Relaxed surfaces of Zr5Si3N (P63/mcm)

Miller indices refer to the conventional cell with roughly a = 7.9 Å, c = 5.6 Å. A slab's termination, or an adsorbate's site, needn't be the most stable one. Unless it was free, the lattice is the bulk crystal's, which may come from another functional.

A (0001) slab (8 N, 24 Si and 40 Zr atoms), relaxed in r2SCAN:
72
Lattice="7.9204 0 0 0 13.7185 0 0 0 26.2252" pbc="T T F"
Zr 7.806 9.198 7.512
Zr 3.959 11.358 7.507
N 7.795 0.123 7.893
Si 2.32 9.632 8.718
Si 3.218 13.638 8.737
Si 2.43 4.184 8.85
Si 7.097 6.916 8.791
Si 6.284 10.93 8.848
Zr 0.874 12.13 8.944
Zr 0.886 1.472 8.974
Zr 6.12 13.679 9.021
Zr 4.903 5.231 9.095
Zr 2.014 6.886 9.145
Si 6.28 2.829 9.231
Zr 4.907 8.585 9.168
Zr 3.873 2.219 10.078
Zr 0.08 4.627 10.09
N 3.947 6.854 10.177
Zr 0.003 9.163 10.298
Zr 3.934 11.407 10.306
N 0.019 13.706 10.457
Si 5.588 4.02 11.515
Si 1.607 2.779 11.668
Zr 3.036 5.216 11.718
Zr 5.849 6.844 11.707
Si 0.761 6.854 11.719
Si 5.562 9.625 11.719
Si 1.594 10.95 11.732
Si 4.707 13.709 11.729
Zr 6.996 1.599 11.803
Zr 3.009 8.481 11.753
Zr 6.991 12.12 11.774
Zr 1.851 13.708 11.776
N 3.977 6.848 13.01
Zr 3.969 2.3 13.085
Zr 7.907 4.548 13.076
Zr 7.912 9.159 13.14
Zr 3.973 11.407 13.149
N 7.903 13.707 13.216
Zr 2.109 6.848 14.449
Zr 4.885 8.459 14.422
Zr 0.951 1.622 14.472
Si 6.319 2.766 14.506
Si 2.366 4.091 14.494
Zr 4.89 5.261 14.451
Si 7.174 6.849 14.496
Zr 0.925 12.076 14.507
Si 3.2 13.713 14.506
Zr 6.031 13.703 14.519
Si 2.353 9.638 14.557
Si 6.293 10.88 14.71
N 3.941 6.847 15.768
Zr 3.957 2.304 15.927
Zr 0.026 4.548 15.919
N 0.013 13.713 16.048
Zr 0.087 9.078 16.147
Zr 3.88 11.486 16.135
Si 5.6 9.688 16.994
Zr 1.946 0.027 17.08
Zr 6.974 1.726 17.057
Zr 6.978 12.09 17.13
Zr 5.761 6.819 17.204
Zr 3.087 5.271 17.281
Zr 3.074 8.331 17.251
Si 4.784 0.057 17.434
Si 5.596 4.07 17.377
Si 1.53 11.043 17.375
Si 1.64 2.773 17.508
Si 0.742 6.778 17.488
N 4.085 6.982 18.333
Zr 4.074 2.339 18.713
Zr 0.001 4.499 18.719

A (0001) slab with H added as an adsorbate (1 H, 8 N, 24 Si and 40 Zr atoms), relaxed in r2SCAN with the first 39 atoms held:
73
Lattice="7.9204 0 0 0 13.7185 0 0 0 26.2252" pbc="T T F"
Zr 7.806 9.198 6.262
Zr 3.959 11.358 6.257
N 7.795 0.123 6.643
Si 7.097 6.916 7.541
Si 2.32 9.632 7.468
Si 3.218 13.638 7.487
Si 2.43 4.184 7.6
Si 6.284 10.93 7.598
Zr 0.886 1.472 7.724
Zr 0.874 12.13 7.694
Zr 4.903 5.231 7.845
Zr 6.12 13.679 7.771
Zr 2.014 6.886 7.895
Zr 4.907 8.585 7.918
Si 6.28 2.829 7.981
Zr 3.873 2.219 8.828
Zr 0.08 4.627 8.84
N 3.947 6.854 8.927
Zr 0.003 9.163 9.048
Zr 3.934 11.407 9.056
N 0.019 13.706 9.207
Si 5.588 4.02 10.265
Si 1.607 2.779 10.418
Zr 3.036 5.216 10.468
Zr 5.849 6.844 10.457
Si 0.761 6.854 10.469
Zr 3.009 8.481 10.503
Si 5.562 9.625 10.469
Si 1.594 10.95 10.482
Zr 6.991 12.12 10.524
Zr 1.851 13.708 10.526
Si 4.707 13.709 10.479
Zr 6.996 1.599 10.553
Zr 3.969 2.3 11.835
Zr 7.907 4.548 11.826
N 3.977 6.848 11.76
Zr 7.912 9.159 11.89
Zr 3.973 11.407 11.899
N 7.903 13.707 11.966
Si 3.195 0.004 13.246
Zr 0.937 1.605 13.231
Si 2.369 4.089 13.248
Zr 4.891 5.258 13.206
Si 7.173 6.844 13.242
Zr 2.114 6.852 13.202
Zr 4.887 8.463 13.177
Zr 0.92 12.084 13.243
Si 6.315 2.764 13.304
Zr 6.049 13.703 13.269
Si 2.35 9.657 13.363
Si 6.292 10.883 13.478
N 3.947 6.851 14.523
N 0.002 0.004 14.67
Zr 3.94 2.284 14.695
Zr 0.032 4.541 14.678
Zr 0.053 9.047 14.892
Zr 3.923 11.551 14.898
Si 5.6 9.714 15.76
Zr 1.841 0.017 15.906
Zr 7.018 1.642 15.939
Zr 7.023 12.161 15.945
Zr 3.097 5.277 16.037
Zr 5.758 6.812 15.959
Zr 3.081 8.344 16.006
Si 1.562 10.987 16.013
Si 5.608 4.043 16.107
Si 0.745 6.772 16.244
Si 4.734 0.071 16.272
Si 1.649 2.795 16.3
H 0.029 0.015 17.096
N 4.078 6.976 17.089
Zr 4.069 2.361 17.501
Zr 7.912 4.507 17.486

A (0001) slab with H added as an adsorbate (1 H, 8 N, 24 Si and 40 Zr atoms), relaxed in r2SCAN with the first 39 atoms held:
73
Lattice="7.9204 0 0 0 13.7185 0 0 0 26.2252" pbc="T T F"
Zr 7.806 9.198 6.262
Zr 3.959 11.358 6.257
N 7.795 0.123 6.643
Si 7.097 6.916 7.541
Si 2.32 9.632 7.468
Si 3.218 13.638 7.487
Si 2.43 4.184 7.6
Si 6.284 10.93 7.598
Zr 0.886 1.472 7.724
Zr 0.874 12.13 7.694
Zr 4.903 5.231 7.845
Zr 6.12 13.679 7.771
Zr 2.014 6.886 7.895
Zr 4.907 8.585 7.918
Si 6.28 2.829 7.981
Zr 3.873 2.219 8.828
Zr 0.08 4.627 8.84
N 3.947 6.854 8.927
Zr 0.003 9.163 9.048
Zr 3.934 11.407 9.056
N 0.019 13.706 9.207
Si 5.588 4.02 10.265
Si 1.607 2.779 10.418
Zr 3.036 5.216 10.468
Zr 5.849 6.844 10.457
Si 0.761 6.854 10.469
Zr 3.009 8.481 10.503
Si 5.562 9.625 10.469
Si 1.594 10.95 10.482
Zr 6.991 12.12 10.524
Zr 1.851 13.708 10.526
Si 4.707 13.709 10.479
Zr 6.996 1.599 10.553
Zr 3.969 2.3 11.835
Zr 7.907 4.548 11.826
N 3.977 6.848 11.76
Zr 7.912 9.159 11.89
Zr 3.973 11.407 11.899
N 7.903 13.707 11.966
Zr 0.934 1.613 13.228
Si 2.367 4.094 13.179
Zr 4.897 5.26 13.199
Si 7.182 6.849 13.241
Zr 2.118 6.85 13.199
Zr 4.887 8.457 13.175
Si 3.195 13.715 13.249
Si 6.308 2.788 13.322
Si 2.349 9.641 13.316
Zr 0.922 12.08 13.253
Zr 6.029 13.711 13.281
Si 6.296 10.883 13.453
N 3.931 6.861 14.523
Zr 3.892 2.301 14.686
Zr 0.096 4.544 14.668
N 0.013 0.016 14.799
Zr 0.087 9.067 14.903
Zr 3.889 11.494 14.881
Si 5.598 9.688 15.747
Zr 1.932 0.035 15.843
Si 5.568 4.131 15.794
Zr 6.97 1.739 15.907
Zr 6.976 12.094 15.875
Zr 5.757 6.838 15.956
Zr 3.067 8.348 16.015
Si 4.779 0.064 16.149
Zr 3.084 5.302 16.052
Si 1.531 11.053 16.116
Si 0.725 6.768 16.281
Si 1.672 2.782 16.424
N 4.065 6.969 17.089
Zr 4.323 2.423 17.443
Zr 7.719 4.395 17.447
H 6.491 2.516 17.862

A (0001) slab with H added as an adsorbate (1 H, 8 N, 24 Si and 40 Zr atoms), relaxed in r2SCAN with the first 39 atoms held:
73
Lattice="7.9204 0 0 0 13.7185 0 0 0 26.2252" pbc="T T F"
Zr 7.806 9.198 6.262
Zr 3.959 11.358 6.257
N 7.795 0.123 6.643
Si 7.097 6.916 7.541
Si 2.32 9.632 7.468
Si 3.218 13.638 7.487
Si 2.43 4.184 7.6
Si 6.284 10.93 7.598
Zr 0.886 1.472 7.724
Zr 0.874 12.13 7.694
Zr 4.903 5.231 7.845
Zr 6.12 13.679 7.771
Zr 2.014 6.886 7.895
Zr 4.907 8.585 7.918
Si 6.28 2.829 7.981
Zr 3.873 2.219 8.828
Zr 0.08 4.627 8.84
N 3.947 6.854 8.927
Zr 0.003 9.163 9.048
Zr 3.934 11.407 9.056
N 0.019 13.706 9.207
Si 5.588 4.02 10.265
Si 1.607 2.779 10.418
Zr 3.036 5.216 10.468
Zr 5.849 6.844 10.457
Si 0.761 6.854 10.469
Zr 3.009 8.481 10.503
Si 5.562 9.625 10.469
Si 1.594 10.95 10.482
Zr 6.991 12.12 10.524
Zr 1.851 13.708 10.526
Si 4.707 13.709 10.479
Zr 6.996 1.599 10.553
Zr 3.969 2.3 11.835
Zr 7.907 4.548 11.826
N 3.977 6.848 11.76
Zr 7.912 9.159 11.89
Zr 3.973 11.407 11.899
N 7.903 13.707 11.966
Zr 0.951 1.624 13.224
Si 6.316 2.763 13.249
Zr 4.888 5.258 13.196
Zr 2.1 6.852 13.19
Zr 4.892 8.468 13.166
Si 3.201 13.717 13.242
Si 2.362 4.095 13.255
Si 7.169 6.849 13.257
Si 2.355 9.644 13.344
Zr 0.934 12.079 13.253
Zr 6.037 13.704 13.265
Si 6.305 10.885 13.43
N 3.943 6.86 14.578
Zr 3.964 2.294 14.679
Zr 7.917 4.544 14.665
N 0.01 13.699 14.795
Zr 0.066 9.058 14.889
Zr 3.935 11.523 14.871
Zr 1.951 0.017 15.826
Zr 6.978 1.712 15.801
Si 5.576 9.648 15.801
Zr 5.767 6.851 15.932
Zr 3.087 8.425 15.924
Zr 6.989 12.071 15.87
Zr 3.04 5.242 15.978
Si 1.573 10.998 16.048
Si 4.797 0.06 16.227
Si 1.628 2.763 16.203
Si 5.583 4.069 16.166
Si 0.685 6.774 16.254
N 3.968 6.892 17.164
Zr 4.029 2.343 17.468
Zr 0.016 4.486 17.464
H 3.905 6.854 18.178
